Relaxed surfaces of In2W3O12 (Pm)

Miller indices refer to the conventional cell with roughly a = 7.1 Å, b = 6.1 Å, c = 8.5 Å, beta = 98.3°. A slab's termination, or an adsorbate's site, needn't be the most stable one. Unless it was free, the lattice is the bulk crystal's, which may come from another functional.

A (10-1) slab (4 In, 24 O and 6 W atoms), relaxed in r2SCAN with the first 15 atoms held:
34
Lattice="6.0804 0 0 0 10.266 0 0 0 27.6397" pbc="T T F"
In 3.04 2.696 11.38
O 1.411 3.777 12.043
O 4.67 3.777 12.043
O 0 6.309 12.342
W 0 4.585 12.75
O 3.04 1.506 13.138
O 0 4.416 14.501
O 3.04 4.606 14.6
W 3.04 1.4 14.92
O 3.04 9.946 15.37
O 1.565 2.111 15.595
O 4.515 2.111 15.595
O 3.04 7.065 16.061
W 3.04 5.258 16.197
In 0 3.397 16.397
O 3.04 5.486 7.355
O 3.04 8.951 8.613
W 3.04 5.515 9.054
O 3.04 3.807 9.635
O 1.533 6.313 9.658
O 4.547 6.313 9.658
O 3.04 0.956 10.332
W 3.04 9.419 10.252
In 0 7.428 10.517
O 1.525 8.794 11.016
O 4.555 8.794 11.016
O 1.576 4.672 17.046
O 4.504 4.672 17.046
In 3.04 8.819 17.051
O 0 1.922 17.972
O 1.458 9.566 18.055
O 4.622 9.566 18.055
W 0 0.247 18.582
O 0 0.319 20.281

A (20-1) slab (8 In, 48 O and 12 W atoms), relaxed in r2SCAN with the first 29 atoms held:
68
Lattice="6.0804 0 0 0 17.3415 0 0 0 28.7164" pbc="T T F"
O 3.04 2.949 11.692
In 3.04 4.932 12.145
W 3.04 1.29 12.421
O 1.411 6.172 12.411
O 4.67 6.172 12.411
W 3.04 14.569 12.5
W 0 7.169 12.809
O 1.565 15.463 12.9
O 4.515 15.463 12.9
In 0 16.943 13.229
O 1.569 1.013 13.406
O 4.511 1.013 13.406
O 3.04 13.096 13.497
O 3.04 4.394 14.2
O 0 7.593 14.517
O 3.04 7.804 14.547
O 3.04 10.609 15.106
O 0 16.319 15.266
In 3.04 12.592 15.56
W 3.04 8.95 15.836
O 1.411 13.832 15.826
O 4.67 13.832 15.826
W 3.04 4.888 15.915
W 0 14.829 16.224
O 1.565 5.782 16.315
O 4.515 5.782 16.315
In 0 7.261 16.643
O 1.569 8.673 16.821
O 4.511 8.673 16.821
O 3.04 10.095 7.32
O 3.04 6.349 7.445
O 3.04 12.82 8.113
O 0 1.019 8.586
W 3.04 11.081 8.705
O 1.436 15.886 8.705
O 4.644 15.886 8.705
In 3.04 14.698 8.85
W 3.04 6.93 9.044
O 1.541 7.903 9.327
O 4.539 7.903 9.327
W 0 16.82 9.306
O 1.529 10.716 9.624
O 4.551 10.716 9.624
In 0 9.232 9.783
O 3.04 5.501 10.145
O 3.04 14.026 10.801
O 0 17.026 11.073
O 3.04 0.12 11.153
O 0 8.663 11.843
O 3.04 3.388 16.921
O 3.04 12.144 17.614
O 0 15.289 17.931
O 3.04 15.967 18.113
O 0 6.559 18.649
In 3.04 3.078 18.953
W 3.04 12.478 19.383
O 3.04 1.151 19.509
O 1.456 4.142 19.582
O 4.625 4.142 19.582
W 3.04 16.674 19.674
W 0 5.2 19.797
O 1.542 13.374 19.86
O 4.538 13.374 19.86
In 0 14.764 19.956
O 3.04 10.982 20.196
O 1.543 16.135 20.508
O 4.538 16.135 20.508
O 0 5.828 21.378

A (100) slab (4 In, 24 O and 6 W atoms), relaxed in r2SCAN with the first 13 atoms held:
34
Lattice="6.0804 0 0 0 8.3868 0 0 0 28.5585" pbc="T T F"
O 1.569 2.897 11.903
O 4.511 2.897 11.903
In 0 1.535 12.316
O 1.565 0.05 12.618
O 4.515 0.05 12.618
W 3.04 7.457 12.618
O 3.04 6.518 14.128
O 0 1.795 14.431
W 0 0.824 15.913
O 1.411 8.138 15.955
O 4.67 8.138 15.955
In 3.04 6.898 16.217
O 3.04 4.901 16.61
O 0 0.835 7.485
O 1.439 7.033 8.642
O 4.642 7.033 8.642
W 0 8.133 8.795
In 3.04 6.002 9.271
O 3.04 3.987 9.507
O 3.04 1.198 10.183
O 0 0.69 10.3
W 3.04 2.771 10.881
O 3.04 6.248 11.3
O 0 1.954 17.255
O 3.04 2.155 17.304
W 3.04 3.727 18.005
O 3.04 7.396 18.259
O 1.548 3.856 19
O 4.533 3.856 19
In 0 2.418 19.299
W 3.04 0.104 19.701
O 1.534 1.103 19.811
O 4.547 1.103 19.811
O 3.04 7.469 21.063

A (012) slab (8 In, 48 O and 12 W atoms), relaxed in r2SCAN with the first 31 atoms held:
68
Lattice="7.1226 0 0 -1.1006 14.7313 0 0 0 28.9856" pbc="T T F"
O 5.456 6.725 11.829
O 0.695 8.824 12.118
In 5.687 8.813 12.102
O 3.553 8.974 12.338
W 5.662 12.724 12.436
O 5.791 10.958 12.466
W 4.433 5.519 12.67
W 2.036 9.477 13.074
O 1.937 11.245 13.16
O 4.157 13.266 13.228
In 2.035 13.304 13.284
O -0.087 13.361 13.368
O 5.456 4.296 13.489
O 3.522 6.345 13.879
O 5.791 8.374 14.233
O 1.937 8.916 14.752
O 2.162 14.45 14.96
O 5.456 1.706 15.26
O 0.695 3.804 15.55
In 5.687 3.794 15.534
O 3.553 3.955 15.77
O 5.791 5.939 15.898
W 5.662 7.705 15.867
W 4.433 0.499 16.102
W 2.036 4.458 16.505
O 1.937 6.226 16.591
O 4.157 8.246 16.66
In 2.035 8.284 16.715
O -0.087 8.342 16.8
O 4.355 14.008 16.921
O 3.522 1.326 17.311
O 6.771 3.261 6.851
O 5.506 11.946 8.366
W 6.793 3.06 8.537
O 3.083 10.319 8.631
O 0.724 14.032 8.649
O 6.851 1.303 8.834
O 3.595 14.17 8.836
In 5.727 13.898 8.918
O 5.214 3.738 9.183
O 1.22 3.828 9.154
W 4.495 10.845 9.454
W 2.081 14.604 9.636
O 3.112 1.652 9.711
In 3.203 3.695 9.739
O 5.412 9.423 10.101
O 4.003 11.879 10.807
O 6.023 13.649 10.931
O 1.99 14.039 11.307
O 3.305 4.702 11.475
O 5.834 3.55 17.686
O 2 3.836 18.165
O 2.165 9.343 18.41
O 4.147 11.543 18.899
O 6.034 1.055 19.027
In 4.635 13.588 19.003
W 5.823 2.768 19.278
O -0.528 13.437 19.506
W 2.77 10.6 19.571
In 2.222 2.589 19.763
O 2.797 13.99 19.83
O 1.447 11.758 19.893
O 4.235 3.096 20.098
O 0.167 3.288 20.166
W 1.055 13.729 20.406
O 1.854 0.844 20.538
O 3.256 9.855 21.028
O 0.954 13.348 22.056
